Relaxed crystal structures

Ca4Nb2O9 (P21/c), relaxed in r2SCAN:
{"group": "P2_1/c", "cell": {"a": 9.82, "b": 5.522, "c": 17.049, "beta": 123.98}, "sites": [["Ca", "2a", 0, 0, 0], ["Ca", "2d", 0.5, 0, 0.5], ["Ca", "4e", 0.0449, 0.0204, 0.3917], ["Ca", "4e", 0.2865, 0.5022, 0.7705], ["Ca", "4e", 0.3776, 0.0165, 0.0738], ["Nb", "4e", 0.1768, 0.5103, 0.3371], ["Nb", "4e", 0.3301, 0.5082, 0.1621], ["O", "4e", 0.0474, 0.7005, 0.7502], ["O", "4e", 0.1244, 0.616, 0.4246], ["O", "4e", 0.1714, 0.1699, 0.5515], ["O", "4e", 0.1995, 0.7019, 0.6291], ["O", "4e", 0.2232, 0.0926, 0.7342], ["O", "4e", 0.2636, 0.2096, 0.4026], ["O", "4e", 0.3798, 0.6778, 0.3989], ["O", "4e", 0.4435, 0.6183, 0.1066], ["O", "4e", 0.479, 0.2133, 0.2175]]}

CaAl2ThO6 (Pmn21), relaxed in r2SCAN:
{"group": "Pmn2_1", "cell": {"a": 7.48, "b": 5.303, "c": 5.288}, "sites": [["Th", "2a", 0, 0.777, 0.995], ["Ca", "2a", 0, 0.2776, 0.5056], ["Al", "4b", 0.2509, 0.7479, 0.5007], ["O", "2a", 0, 0.2391, 0.0628], ["O", "2a", 0, 0.7398, 0.4354], ["O", "4b", 0.2164, 0.0286, 0.7226], ["O", "4b", 0.2833, 0.4678, 0.2827]]}

CaAl2ThO6 (R32), relaxed in r2SCAN:
{"group": "R32", "cell": {"a": 5.304, "c": 12.86}, "sites": [["Th", "3a", 0, 0, 0], ["Ca", "3b", 0, 0, 0.5], ["Al", "6c", 0, 0, 0.2491], ["O", "9d", 0.559, 0, 0], ["O", "9e", 0.4447, 0, 0.5]]}

CaAl2ThO6 (P21/m), relaxed in r2SCAN:
{"group": "P2_1/m", "cell": {"a": 5.285, "b": 7.504, "c": 5.302, "beta": 89.68}, "sites": [["Th", "2e", 0.016, 0.25, 0.9983], ["Ca", "2e", 0.5166, 0.25, 0.5084], ["Al", "2c", 0, 0, 0.5], ["Al", "2b", 0.5, 0, 0], ["O", "2e", 0.4981, 0.25, 0.0646], ["O", "2e", 0.9878, 0.25, 0.4385], ["O", "4f", 0.2621, 0.0372, 0.7381], ["O", "4f", 0.7761, 0.0291, 0.7758]]}

CaLaAl2O5F (Pmma), relaxed in r2SCAN:
{"group": "Pmma", "cell": {"a": 5.317, "b": 7.479, "c": 5.323}, "sites": [["Ca", "2e", 0.25, 0, 0.2365], ["La", "2f", 0.25, 0.5, 0.2565], ["Al", "4k", 0.25, 0.2531, 0.754], ["O", "2f", 0.25, 0.5, 0.7943], ["O", "4g", 0, 0.2162, 0], ["O", "4h", 0, 0.2677, 0.5], ["F", "2e", 0.25, 0, 0.6926]]}

CaAl2ThO6 (Pmc21), relaxed in r2SCAN:
{"group": "Pmc2_1", "cell": {"a": 7.513, "b": 5.302, "c": 5.3}, "sites": [["Th", "2a", 0, 0.751, 0.027], ["Ca", "2b", 0.5, 0.7565, 0.9878], ["Al", "4c", 0.2629, 0.249, 0.0088], ["O", "2a", 0, 0.803, 0.5045], ["O", "2b", 0.5, 0.6882, 0.5214], ["O", "4c", 0.2099, 0.4766, 0.2826], ["O", "4c", 0.2679, 0.0293, 0.7296]]}

CaYAlSiO6 (Pc), relaxed in r2SCAN:
{"group": "Pn", "cell": {"a": 7.269, "b": 5.159, "c": 5.146, "beta": 90.09}, "sites": [["Y", "2a", 0, 0.7832, 0.995], ["Ca", "2a", -0.0001, 0.2724, 0.5063], ["Al", "2a", 0.2503, 0.7462, 0.5022], ["Si", "2a", 0.7498, 0.7475, 0.5024], ["O", "2a", 0.0075, 0.24, 0.0574], ["O", "2a", 0.9928, 0.743, 0.4373], ["O", "2a", 0.2205, 0.0309, 0.7362], ["O", "2a", 0.7806, 0.0176, 0.7213], ["O", "2a", 0.2833, 0.462, 0.2754], ["O", "2a", 0.7171, 0.476, 0.2918]]}
